Relaxed crystal structures

Pd3Bi (I-4), relaxed in r2SCAN:
{"group": "I-4", "cell": {"a": 10.161, "c": 5.591}, "sites": [["Pd", "8g", 0.0876, 0.1009, 0.1787], ["Pd", "8g", 0.3529, 0.0142, 0.9903], ["Pd", "8g", 0.2052, 0.2259, 0.7913], ["Bi", "8g", 0.2718, 0.0144, 0.496]]}

Pd3Bi (Pm-3m), relaxed in r2SCAN:
{"group": "Pm-3m", "cell": {"a": 4.103}, "sites": [["Pd", "3c", 0, 0.5, 0.5], ["Bi", "1a", 0, 0, 0]]}

Pd3Bi (I4/mmm), relaxed in r2SCAN:
{"group": "I4/mmm", "cell": {"a": 4.115, "c": 8.173}, "sites": [["Bi", "2a", 0, 0, 0], ["Pd", "2b", 0, 0, 0.5], ["Pd", "4d", 0, 0.5, 0.25]]}

Pd3Bi (I4/mmm), relaxed in r2SCAN:
{"group": "I4/mmm", "cell": {"a": 4.06, "c": 16.763}, "sites": [["Pd", "4c", 0, 0.5, 0], ["Pd", "4d", 0, 0.5, 0.25], ["Pd", "4e", 0, 0, 0.3818], ["Bi", "4e", 0, 0, 0.1302]]}

Pd3Bi (P63/mmc), relaxed in r2SCAN:
{"group": "P6_3/mmc", "cell": {"a": 5.774, "c": 9.57}, "sites": [["Bi", "2a", 0, 0, 0], ["Bi", "2c", "1/3", "2/3", 0.25], ["Pd", "6g", 0.5, 0, 0], ["Pd", "6h", 0.8295, 0.659, 0.25]]}

Pd3Bi (Cmcm), relaxed in r2SCAN:
{"group": "Cmcm", "cell": {"a": 5.776, "b": 20.245, "c": 4.725}, "sites": [["Bi", "4c", 0, 0.584, 0.25], ["Bi", "4c", 0, 0.8297, 0.25], ["Pd", "4c", 0, 0.0798, 0.25], ["Pd", "4c", 0, 0.3327, 0.25], ["Pd", "8g", 0.2482, 0.2086, 0.25], ["Pd", "8g", 0.2553, 0.4585, 0.25]]}

Pd3Bi (P4/mmm), relaxed in r2SCAN:
{"group": "P4/mmm", "cell": {"a": 4.092, "c": 12.384}, "sites": [["Bi", "2g", 0, 0, 0.1713], ["Bi", "1d", 0.5, 0.5, 0.5], ["Pd", "2h", 0.5, 0.5, 0.1604], ["Pd", "1b", 0, 0, 0.5], ["Pd", "2f", 0, 0.5, 0], ["Pd", "4i", 0, 0.5, 0.3322]]}

Pd3Bi (Pmmn), relaxed in r2SCAN:
{"group": "Pmmn", "origin": 2, "cell": {"a": 5.792, "b": 4.746, "c": 5.029}, "sites": [["Bi", "2a", 0.25, 0.25, 0.6803], ["Pd", "2b", 0.25, 0.75, 0.3174], ["Pd", "4f", -0.0004, 0.25, 0.1718]]}
